Relaxed structures from a DFT study of these cases:
- an O vacancy with added 2 Cl near the interface of amorphous Al2O3 on amorphous InGaZnO4
- an O vacancy near the interface of amorphous Al2O3 on amorphous InGaZnO4

They can include metastable forms and reference structures, such as a clean host or a free molecule. Learned potentials proposed many of the starting structures, and made any amorphous part.

A periodic cell (Al52Cl2Ga20In20O157Zn20, charge +1, net moment 1 μB), relaxed in r2SCAN:
271
Lattice="11 0 0 0 11 0 0 0 25.6374" pbc="T T T"
O 7.598 9.479 0.223
Ga 8.312 3.742 0.323
O 0.303 9.914 0.251
In 2.591 3.927 0.5
Zn 7.002 0.258 0.687
Zn 3.603 0.505 0.684
O 5.733 7.169 0.666
In 9.434 9.081 1.047
Ga 5.711 5.28 1.078
O 9.002 5.301 1.115
In 3.602 7.487 1.068
O 5.886 3.211 1.18
In 10.975 6.135 1.191
O 1.414 7.71 1.151
O 3.858 5.362 1.329
O 3.135 2.175 1.629
O 9.094 2.619 1.593
Zn 10.986 2.876 1.632
O 3.376 9.788 1.599
O 0.452 0.965 1.755
Zn 1.501 9.636 1.833
O 0.956 4.427 2.163
O 5.846 0.255 2.346
O 8.804 10.609 2.432
O 9.641 7.54 2.529
Ga 5.797 2.086 2.563
O 6.406 5.508 2.866
Zn 8.47 5.797 2.96
Ga 10.38 0.29 3.069
O 4.325 7.655 3.066
Ga 2.85 1.969 3.406
Zn 8.845 2.832 3.484
O 0.393 9.703 3.459
In 4.305 9.831 3.486
O 1.013 6.654 3.672
O 7.155 2.066 3.823
O 4.591 2.646 3.883
Zn 4.971 4.658 3.945
Ga 1.306 4.812 3.952
Ga 10.743 7.963 3.954
In 7.399 10.881 4.099
O 2.949 0.324 4.171
O 9.408 4.489 4.221
Zn 2.857 7.049 4.155
O 1.642 2.939 4.342
In 6.066 7.269 4.252
O 6.063 9.329 4.443
O 10.093 1.42 4.486
O 3.18 5.133 4.535
O 7.975 6.817 4.936
O 2.917 8.752 5.04
Zn 1.609 10.146 4.962
Ga 5.714 2.36 5.467
O 6.162 4.17 5.512
O 8.786 10.013 5.451
Zn 0.089 2.874 5.599
O 10.703 8.096 5.764
O 6.553 0.815 5.889
O 0.816 4.819 5.856
In 8.337 4.917 5.921
O 5.059 6.725 6.045
In 2.75 3.934 6.295
In 9.789 0.477 6.504
In 8.697 8.169 6.53
O 4.138 2.277 6.577
Zn 0.298 6.448 6.692
O 0.843 10.68 6.652
In 3.81 8.151 6.825
Zn 2.712 0.828 6.975
O 9.691 2.583 6.99
O 1.479 2.436 7.118
Zn 5.672 5.243 7.217
O 4.122 10.275 7.156
O 9.43 6.236 7.326
In 6.342 10.66 7.548
O 1.73 7.552 7.56
O 7.469 4.379 7.734
O 7.008 8.645 7.655
Ga 0.786 9.172 7.748
O 3.915 4.444 7.989
O 8.362 0.322 8.083
Ga 4.347 2.541 8.535
In 8.06 2.503 8.452
O 10.098 9 8.522
O 6.042 1.797 8.606
In 0.203 2.99 8.713
O 4.128 8.173 8.922
O 3.292 1 9.024
Zn 8.599 5.456 8.974
Ga 3.851 10.091 9.035
O 5.818 5.865 9.128
O 10.917 0.987 9.239
O 1.929 9.652 9.212
In 6.247 7.904 9.448
O 9.446 3.792 9.621
Zn 2.217 7.59 9.585
O 5.667 10.18 9.635
Ga 4.25 5.168 9.763
Zn 1.577 0.397 9.949
O 1.579 3.965 9.912
In 9.338 10.898 9.919
O 8.363 7.024 10.126
Ga 9.977 7.918 10.058
O 4.306 3.346 10.303
O 0.469 6.938 10.345
Zn 6.22 1.027 10.38
O 8.143 1.545 10.441
O 3.222 6.344 10.761
Ga 2.676 3.01 11.156
O 9.768 9.374 11.251
O 5.892 7.023 11.383
O 1.845 1.417 11.504
In 0.947 5.299 11.537
In 9.094 2.882 11.694
O 3.091 9.244 11.735
Zn 7.726 6.468 12.006
Ga 4.152 7.586 11.956
O 6.046 0.639 12.14
O 10.89 3.6 12.276
Zn 4.544 10.489 12.27
O 2.507 4.214 12.495
O 8.26 4.691 12.458
O 5.48 8.811 12.638
O 9.938 1.106 12.787
Ga 0.769 1.314 12.988
Ga 9.724 9.055 13.091
Cl 5.563 4.065 13.237
O 8.181 7.965 13.248
Ga 2.057 9.171 13.269
O 0.435 8.244 13.38
O 3.322 7.112 13.506
Cl 3.753 1.208 13.631
Zn 3.61 5.138 13.644
O 0.439 5.637 13.618
Ga 6.119 1.303 13.847
O 1.273 10.756 13.88
O 7.699 2.313 13.951
Ga 6.661 8.742 14.037
Al 0.059 3.992 14.059
Al 7.891 4.135 14.094
O 0.932 2.49 14.363
O 9.476 10.009 14.61
O 6.54 10.501 14.57
Al 0.537 6.987 14.659
In 9.298 1.125 14.886
O 9.477 3.857 14.902
O 2.943 9.202 14.979
O 7.423 5.591 15.075
Al 3.574 7.54 15.358
O 5.689 7.678 15.36
O 4.071 5.745 15.511
O 10.137 7.32 15.643
Al 1.852 10.488 15.598
O 5.648 1.606 15.721
O 1.901 6.769 15.711
O 3.069 3.443 15.868
Al 5.793 5.807 15.892
Al 1.395 2.538 16.112
O 0.676 4.295 16.115
Al 8.597 6.557 16.101
Al 9.753 9.082 16.103
Al 2.399 5.078 16.201
Al 6.369 0.09 16.259
O 2.213 1.007 16.337
O 8.116 8.314 16.374
O 0.42 9.723 16.404
O 8.126 0.27 16.537
O 10.543 1.932 16.546
Al 4.616 2.829 16.49
Al 9.86 3.646 16.725
O 5.763 4.185 16.755
Al 6.475 8.246 17.032
O 5.488 9.759 16.961
O 8.953 5.219 17.227
O 8.116 2.898 17.299
O 3.864 7.705 17.329
O 6.677 6.423 17.426
Al 7.292 4.406 17.636
O 2.704 10.199 17.735
O 2.503 5.254 17.942
Al 4.124 9.317 17.946
Al 8.027 1.298 17.958
O 4.248 2.026 18.001
O 1.552 2.623 18.11
Al 0.959 9.639 18.105
Al 2.623 1.081 18.182
Al 2.692 6.916 18.422
O 6.482 0.611 18.553
O 10.351 3.579 18.557
O 1.35 8.009 18.613
O 10.165 9.159 18.609
Al 10.93 1.858 18.736
Al 1.155 4.341 18.731
O 6.759 8.508 18.794
O 0.866 0.248 18.884
O 9.366 0.964 18.998
O 0.136 5.805 18.958
Al 7.223 6.806 19.227
Al 9.475 5.097 19.266
Al 10.691 7.497 19.337
O 7.481 4.788 19.363
O 8.955 6.877 19.401
Al 5.112 1.554 19.495
O 4.552 9.35 19.697
Al 9.502 10.364 19.728
Al 6.384 9.966 19.845
O 3.349 0.894 19.926
O 3.464 6.774 20.003
O 1.9 4.277 20.408
O 5.954 6.406 20.406
O 0.499 1.954 20.515
O 6.021 2.823 20.469
O 7.996 10.213 20.538
Al 0.992 0.228 20.774
Al 6.171 4.638 20.821
Al 4.858 7.781 20.802
O 5.614 0.379 20.855
O 2.072 9.777 20.892
O 9.793 4.727 20.982
Al 3.757 10.482 20.984
Al 2.974 5.503 21.119
O 0.117 7.507 21.062
O 10.462 10.397 21.151
Al 1.344 3.029 21.542
O 6.221 8.803 21.5
O 4.402 4.583 21.663
Al 6.633 1.671 21.834
Al 1.677 8.197 21.819
Al 0.08 5.802 21.855
O 3.63 8.277 22.051
O 1.847 6.311 22.208
Al 7.623 9.631 22.169
O 8.297 2.35 22.268
O 7.211 4.862 22.326
Al 8.895 4.206 22.422
O 2.73 2.47 22.544
O 1.032 0.488 22.588
O 0.47 4.009 22.678
O 3.911 10.956 22.774
Al 4.18 3.383 22.945
Al 10.635 10.255 22.927
O 7.008 0.114 23.022
O 9.082 9.087 23.027
O 5.644 2.41 23.139
O 9.802 5.94 23.129
Al 2.51 0.867 23.343
O 0.791 8.875 23.315
O 5.045 6.443 23.614
Al 6.6 5.765 23.73
Al 4.167 7.913 23.665
Al 9.297 7.467 23.787
Al 5.383 10.827 23.766
Al 8.738 1.732 23.887
O 10.023 0.538 24.224
O 9.341 3.543 24.229
O 7.599 7.169 24.211
O 5.377 9.126 24.282
Al 0.121 3.954 24.363
O 4.098 3.484 24.708
O 2.846 8.04 24.786
O 2.188 0.525 24.997
Al 5.743 2.639 25.031
Al 1.065 8.386 25.036
O 6.719 4.606 25.11
O 5.233 0.812 25.243
O 7.527 1.951 25.185
O 1.024 5.165 25.237
O 10.291 7.658 25.25
Al 6.58 8.22 25.222
O 0.628 2.582 25.352
Al 0.481 0.746 25.518

A periodic cell (Al52Cl2Ga20In20O157Zn20, charge +2), relaxed in r2SCAN:
271
Lattice="11 0 0 0 11 0 0 0 25.6374" pbc="T T T"
O 7.56 9.478 0.203
O 0.267 9.914 0.238
Ga 8.303 3.731 0.304
In 2.57 3.926 0.504
Zn 7.019 0.268 0.717
Zn 3.588 0.507 0.684
O 5.675 7.186 0.656
Ga 5.697 5.294 1.038
In 9.39 9.069 1.014
O 8.957 5.308 1.082
In 3.548 7.467 1.103
O 5.868 3.232 1.166
In 10.928 6.135 1.158
O 1.373 7.711 1.168
O 3.848 5.34 1.373
O 9.105 2.632 1.591
O 0.44 0.969 1.736
O 3.148 2.167 1.672
Zn 10.998 2.896 1.651
O 3.279 9.872 1.699
Zn 1.415 9.627 1.843
O 0.92 4.49 2.159
O 8.702 10.648 2.338
O 5.784 0.267 2.364
Ga 5.681 2.103 2.528
O 9.592 7.541 2.518
O 6.373 5.566 2.827
Zn 8.417 5.808 2.916
Ga 10.284 0.313 2.974
O 4.232 7.69 3.086
Ga 2.808 1.999 3.445
Zn 8.789 2.885 3.459
O 0.289 9.728 3.462
In 4.179 9.864 3.565
O 7.078 2.126 3.778
Zn 4.885 4.703 3.829
O 0.976 6.691 3.766
O 4.546 2.685 3.898
Ga 1.233 4.843 3.974
Ga 10.656 7.967 3.971
In 7.296 10.903 4.04
O 1.502 2.957 4.231
O 9.368 4.54 4.204
In 6.009 7.324 4.203
Zn 2.829 7.061 4.262
O 2.9 0.44 4.445
O 9.992 1.427 4.393
O 3.116 5.112 4.532
O 5.941 9.39 4.508
O 7.885 6.865 4.946
Zn 1.447 10.147 4.994
O 2.831 8.828 5.077
O 8.682 9.918 5.292
Ga 5.831 2.462 5.403
O 6.154 4.303 5.407
Zn 0.126 2.8 5.566
O 10.603 8.08 5.785
O 6.708 0.936 5.924
O 0.802 4.8 5.939
In 8.284 4.97 5.898
O 4.891 6.799 5.929
In 9.666 0.405 6.289
In 2.782 4.015 6.356
In 8.594 8.169 6.527
Zn 2.98 0.89 6.571
O 4.311 2.38 6.58
Zn 0.23 6.457 6.717
O 0.646 10.66 6.664
In 3.774 8.233 6.848
O 1.638 2.328 6.991
O 9.842 2.416 6.972
Zn 5.556 5.274 7.047
O 4.172 10.382 7.187
O 9.324 6.256 7.36
O 1.692 7.609 7.574
In 6.337 10.774 7.573
O 7.48 4.192 7.651
O 6.986 8.785 7.728
Ga 0.753 9.21 7.786
O 8.443 0.275 8.017
O 3.929 4.478 8.035
In 8.144 2.388 8.39
Ga 4.446 2.617 8.536
In 0.341 2.855 8.564
O 10.087 8.949 8.606
O 6.109 1.73 8.688
O 5.919 5.995 8.778
Zn 8.448 5.362 8.947
O 4.093 8.286 8.921
Ga 3.813 10.231 9.058
O 3.365 1.136 9.176
O 1.898 9.776 9.22
O 9.557 3.642 9.451
In 6.179 7.935 9.456
Zn 2.222 7.644 9.596
O 10.882 1.146 9.817
In 9.384 10.669 9.789
O 1.631 3.699 9.941
Ga 4.578 5.33 9.891
O 5.565 10.214 9.879
Zn 1.658 0.47 10.13
O 8.296 6.976 10.144
Ga 9.956 7.781 10.107
O 4.558 3.466 10.296
O 0.483 6.864 10.302
Zn 6.23 1.074 10.549
O 8.165 1.21 10.54
O 3.157 6.315 10.7
Ga 2.949 2.928 11.084
O 5.646 6.55 11.217
In 9.689 2.409 11.307
Cl 7.304 3.974 11.305
O 9.776 9.253 11.286
In 1.157 5.244 11.418
O 2.243 1.342 11.73
O 3.118 9.16 11.735
Zn 7.444 6.815 11.974
Ga 4.204 7.505 11.966
Zn 4.687 10.319 11.961
O 5.322 1.066 12.229
O 10.619 3.947 12.192
O 2.643 4.125 12.411
O 7.942 4.916 12.54
O 5.608 8.732 12.51
O 10.261 1.09 12.876
Ga 9.793 8.997 13.118
Ga 1.097 1.275 13.163
O 8.19 7.977 13.312
O 0.529 8.251 13.44
Ga 2.216 9.102 13.352
O 3.351 7.134 13.547
Cl 5.446 3.864 13.66
Zn 3.447 5.14 13.719
O 0.804 5.572 13.688
Ga 6.147 1.368 13.815
Al 0.018 4.04 13.909
O 7.776 2.267 13.972
Ga 6.619 8.754 14.023
O 1.587 10.754 13.995
Al 7.879 4.064 14.193
O 1.018 2.663 14.331
O 6.545 10.549 14.437
O 9.545 9.982 14.622
Al 0.638 6.962 14.682
In 9.373 1.079 14.883
O 9.527 3.982 14.875
O 7.432 5.563 15.1
O 3.117 9.194 15.054
Al 3.651 7.535 15.437
O 5.729 7.681 15.364
O 5.428 1.522 15.568
O 4.088 5.755 15.551
O 10.173 7.26 15.585
Al 2.021 10.441 15.748
O 1.947 6.824 15.813
O 3.047 3.494 15.874
Al 5.809 5.78 15.922
Al 6.328 0.094 16.148
Al 1.39 2.587 16.129
Al 8.631 6.529 16.094
Al 9.837 9.016 16.096
O 2.252 1.065 16.318
Al 2.403 5.118 16.28
O 10.561 1.963 16.442
O 0.692 4.328 16.384
O 8.185 8.288 16.397
O 0.488 9.682 16.409
O 8.055 0.322 16.461
Al 4.586 2.84 16.46
Al 9.896 3.669 16.742
O 5.778 4.148 16.776
O 5.53 9.764 16.926
Al 6.531 8.248 17.039
O 8.954 5.213 17.246
O 8.127 2.892 17.261
O 6.677 6.421 17.439
O 3.935 7.709 17.38
Al 7.303 4.389 17.659
O 2.731 10.198 17.651
Al 8.021 1.287 17.928
Al 4.173 9.339 17.945
O 4.273 2.025 17.976
O 2.578 5.268 18.011
O 1.547 2.603 18.146
Al 0.969 9.624 18.129
Al 2.639 1.108 18.183
Al 2.741 6.936 18.463
O 6.494 0.621 18.574
O 10.322 3.543 18.588
O 1.387 8.013 18.65
O 10.184 9.14 18.599
Al 1.14 4.36 18.658
Al 10.945 1.857 18.811
O 6.783 8.525 18.796
O 0.903 0.238 18.89
O 9.389 0.919 18.929
O 0.116 5.806 18.91
Al 7.229 6.813 19.24
Al 9.473 5.092 19.282
Al 10.701 7.482 19.344
O 7.485 4.78 19.376
O 8.956 6.877 19.428
Al 5.126 1.56 19.489
O 4.564 9.366 19.695
Al 9.502 10.341 19.719
O 3.375 0.889 19.901
Al 6.395 9.98 19.854
O 3.474 6.797 20.052
O 1.859 4.299 20.392
O 5.959 6.415 20.414
O 6.013 2.83 20.469
O 8.005 10.234 20.549
O 0.489 1.927 20.555
Al 0.999 0.205 20.793
Al 6.163 4.642 20.822
Al 4.865 7.786 20.834
O 5.617 0.387 20.868
O 2.091 9.777 20.889
O 9.805 4.724 20.99
Al 3.774 10.493 20.993
Al 2.961 5.496 21.119
O 0.136 7.487 21.063
O 10.469 10.371 21.141
Al 1.337 3.047 21.531
O 6.229 8.816 21.503
O 4.391 4.58 21.661
Al 6.623 1.684 21.834
Al 1.691 8.19 21.821
Al 0.093 5.793 21.872
O 3.632 8.307 22.073
O 1.861 6.311 22.232
Al 7.623 9.648 22.179
O 8.286 2.357 22.261
O 7.205 4.865 22.32
Al 8.889 4.211 22.422
O 2.716 2.466 22.53
O 1.029 0.456 22.602
O 0.479 4.016 22.684
O 3.914 10.978 22.78
Al 4.162 3.381 22.943
Al 10.632 10.241 22.926
O 7.014 0.13 23.04
O 9.079 9.087 23.029
O 5.63 2.414 23.143
O 9.794 5.936 23.131
Al 2.503 0.869 23.346
O 0.787 8.86 23.314
O 5.031 6.457 23.61
Al 6.584 5.77 23.713
Al 4.144 7.924 23.687
Al 9.277 7.46 23.778
Al 5.381 10.844 23.778
Al 8.717 1.722 23.876
O 10.014 0.544 24.217
O 9.339 3.536 24.223
O 7.579 7.171 24.209
O 5.352 9.141 24.281
Al 0.116 3.955 24.363
O 4.071 3.482 24.71
O 2.834 8.055 24.825
O 2.178 0.528 25.001
Al 5.729 2.648 25.026
Al 1.046 8.387 25.037
O 6.696 4.61 25.089
O 7.52 1.963 25.189
O 1.016 5.176 25.228
O 10.271 7.654 25.242
Al 6.543 8.22 25.209
O 5.228 0.821 25.262
O 0.639 2.595 25.362
Al 0.467 0.752 25.503

A periodic cell (Al52Cl2Ga20In20O157Zn20), relaxed in r2SCAN:
271
Lattice="11 0 0 0 11 0 0 0 25.6374" pbc="T T T"
O 7.594 9.48 0.212
O 0.293 9.916 0.245
Ga 8.301 3.74 0.306
In 2.57 3.932 0.492
O 5.702 7.177 0.641
Zn 7.001 0.257 0.709
Zn 3.591 0.509 0.694
Ga 5.695 5.289 1.051
O 8.972 5.32 1.062
In 3.57 7.49 1.093
O 1.389 7.712 1.147
In 9.423 9.079 1.053
O 5.86 3.224 1.166
In 10.95 6.139 1.176
O 3.845 5.362 1.317
O 3.096 2.184 1.621
O 9.082 2.646 1.597
Zn 10.977 2.884 1.646
O 3.338 9.798 1.605
O 0.418 0.968 1.745
Zn 1.467 9.631 1.856
O 0.917 4.463 2.154
O 5.804 0.259 2.324
O 8.761 10.615 2.411
Ga 5.752 2.086 2.541
O 9.616 7.529 2.532
O 6.391 5.543 2.831
Zn 8.434 5.799 2.911
Ga 10.341 0.291 3.054
O 4.269 7.671 3.072
Ga 2.803 1.983 3.405
Zn 8.808 2.854 3.49
O 0.344 9.704 3.47
In 4.237 9.841 3.513
O 1.024 6.7 3.7
O 7.118 2.069 3.792
O 4.551 2.642 3.853
Zn 4.926 4.665 3.883
Ga 1.267 4.85 3.951
Ga 10.702 7.952 3.982
In 7.359 10.896 4.105
O 2.863 0.329 4.156
O 9.359 4.537 4.187
In 6.039 7.3 4.217
O 1.56 2.957 4.29
Zn 2.878 7.055 4.287
O 6.019 9.358 4.422
O 10.032 1.427 4.45
O 3.139 5.11 4.489
O 7.914 6.874 4.988
Zn 1.549 10.138 5.004
O 2.907 8.796 5.106
Ga 5.702 2.377 5.445
O 6.123 4.199 5.423
O 8.738 9.994 5.44
Zn 0.069 2.876 5.592
O 10.634 8.086 5.784
O 6.588 0.857 5.91
O 0.786 4.845 5.864
In 8.318 4.971 5.907
O 4.92 6.772 5.924
In 2.735 3.94 6.28
In 9.721 0.482 6.457
O 4.129 2.241 6.516
In 8.632 8.198 6.601
Zn 0.266 6.473 6.739
O 0.77 10.684 6.685
In 3.831 8.191 6.909
Zn 2.718 0.85 6.984
O 9.703 2.541 6.973
O 1.466 2.41 7.053
Zn 5.558 5.233 7.076
O 4.142 10.323 7.22
O 9.377 6.274 7.385
O 7.455 4.32 7.635
O 1.71 7.612 7.6
In 6.307 10.783 7.64
O 6.992 8.793 7.805
Ga 0.764 9.221 7.833
O 3.912 4.418 7.905
O 8.377 0.375 8.113
In 8.038 2.504 8.479
Ga 4.332 2.639 8.496
O 6 1.764 8.607
O 10.06 9.009 8.58
In 0.237 2.926 8.675
O 5.73 6.081 8.779
O 3.233 1.102 9.024
Zn 8.468 5.397 8.976
O 4.126 8.293 9.01
Ga 3.807 10.193 9.093
O 1.9 9.719 9.275
O 10.935 1.021 9.48
O 9.511 3.721 9.541
Zn 2.235 7.619 9.618
In 6.226 7.918 9.566
O 1.588 3.872 9.902
O 5.522 10.341 9.916
In 9.346 10.83 9.921
Zn 1.61 0.447 10.114
Ga 4.648 5.306 10.055
Ga 9.926 7.859 10.086
O 8.284 7.008 10.158
O 4.306 3.435 10.26
O 0.448 6.926 10.333
Zn 6.149 1.317 10.542
Cl 6.902 3.931 10.559
O 8.115 1.325 10.654
O 3.173 6.34 10.764
Ga 2.744 3.006 11.113
O 5.691 6.498 11.326
O 9.775 9.313 11.29
In 1.104 5.306 11.457
In 9.13 2.905 11.604
O 2.141 1.367 11.695
O 3.1 9.203 11.759
Zn 4.691 10.381 11.908
Zn 7.614 6.321 12.002
Ga 4.216 7.535 11.968
O 10.972 3.578 12.146
O 5.252 1.147 12.232
O 5.598 8.787 12.412
O 2.604 4.189 12.483
O 8.539 4.76 12.658
O 10.089 1.173 12.897
Ga 0.921 1.371 13.078
Ga 9.735 8.96 13.105
O 8.182 7.888 13.24
Ga 2.141 9.217 13.314
O 0.512 8.278 13.441
Cl 5.589 3.996 13.504
O 0.561 5.601 13.616
O 3.415 7.111 13.554
Zn 3.605 5.148 13.681
Ga 6.159 1.407 13.761
Al 0.009 3.982 13.867
Ga 6.636 8.708 13.897
O 7.768 2.294 13.976
O 1.502 10.845 13.967
Al 8 4.117 14.172
O 6.554 10.529 14.34
O 1.016 2.645 14.4
Al 0.62 6.96 14.647
O 9.519 9.956 14.617
In 9.378 1.085 14.9
O 9.594 3.849 14.965
O 3.049 9.204 15.018
O 7.488 5.559 15.138
O 5.763 7.692 15.322
Al 3.646 7.537 15.38
O 5.434 1.517 15.517
O 4.127 5.758 15.571
O 10.203 7.258 15.626
O 1.956 6.768 15.738
Al 1.978 10.477 15.697
O 3.089 3.479 15.883
Al 5.848 5.776 15.904
Al 6.329 0.059 16.023
Al 8.663 6.527 16.13
Al 9.848 9.01 16.081
Al 1.427 2.573 16.159
O 2.298 1.055 16.331
Al 2.461 5.106 16.274
O 8.023 0.319 16.442
O 8.215 8.28 16.431
O 0.482 9.705 16.411
Al 4.618 2.815 16.458
O 0.746 4.309 16.496
O 10.603 1.906 16.555
Al 9.922 3.625 16.78
O 5.809 4.129 16.751
O 5.545 9.781 16.894
Al 6.542 8.254 17.006
O 8.139 2.857 17.307
O 8.971 5.186 17.27
O 3.936 7.729 17.345
O 6.678 6.425 17.434
Al 7.32 4.361 17.652
O 2.744 10.194 17.674
Al 8.007 1.242 17.936
Al 4.196 9.348 17.929
O 4.321 1.993 17.976
O 2.621 5.278 18.009
Al 0.991 9.617 18.123
Al 2.668 1.086 18.19
O 1.593 2.581 18.17
Al 2.772 6.944 18.45
O 6.516 0.58 18.648
O 10.338 3.527 18.614
Al 1.15 4.356 18.597
O 1.399 7.997 18.628
O 10.206 9.127 18.614
Al 10.954 1.827 18.759
O 6.775 8.527 18.779
O 0.911 0.22 18.896
O 9.39 0.884 18.924
O 0.124 5.8 18.905
Al 7.23 6.814 19.219
Al 9.484 5.082 19.274
Al 10.713 7.472 19.334
O 7.48 4.773 19.37
O 8.96 6.87 19.416
Al 5.143 1.539 19.507
O 4.577 9.366 19.69
Al 9.515 10.322 19.726
Al 6.409 9.986 19.849
O 3.394 0.88 19.911
O 3.489 6.805 20.046
O 1.857 4.304 20.372
O 5.971 6.413 20.406
O 0.487 1.916 20.539
O 6.025 2.82 20.474
O 8.018 10.205 20.558
Al 0.997 0.202 20.79
Al 6.174 4.638 20.812
Al 4.88 7.786 20.829
O 5.62 0.373 20.904
O 2.091 9.772 20.889
O 9.801 4.729 20.991
Al 3.778 10.474 21.002
Al 2.966 5.491 21.095
O 0.145 7.482 21.054
O 10.474 10.363 21.151
Al 1.335 3.046 21.503
O 6.237 8.804 21.51
O 4.396 4.572 21.638
Al 6.631 1.675 21.84
Al 1.696 8.187 21.821
Al 0.102 5.788 21.864
O 3.647 8.322 22.063
O 1.875 6.309 22.219
Al 7.629 9.636 22.186
O 8.293 2.347 22.26
O 7.211 4.861 22.318
Al 8.892 4.203 22.419
O 2.718 2.465 22.51
O 1.033 0.453 22.602
O 0.485 4.01 22.674
O 3.907 10.97 22.789
Al 4.166 3.378 22.926
Al 10.637 10.239 22.933
O 7.026 0.122 23.049
O 9.087 9.081 23.035
O 5.636 2.413 23.137
O 9.813 5.939 23.134
Al 2.502 0.877 23.346
O 0.79 8.854 23.313
O 5.041 6.454 23.572
Al 6.591 5.769 23.714
Al 4.163 7.923 23.676
Al 9.293 7.459 23.791
Al 5.383 10.84 23.773
Al 8.719 1.716 23.88
O 10.013 0.535 24.218
O 9.333 3.538 24.211
O 7.591 7.168 24.204
O 5.375 9.136 24.28
Al 0.111 3.955 24.356
O 4.072 3.485 24.689
O 2.843 8.041 24.795
O 2.178 0.543 25
Al 5.726 2.648 25.025
Al 1.06 8.387 25.04
O 6.696 4.606 25.087
O 5.222 0.824 25.245
O 7.519 1.96 25.185
O 1.012 5.171 25.223
Al 6.573 8.225 25.217
O 10.278 7.663 25.252
O 0.61 2.588 25.352
Al 0.469 0.75 25.518
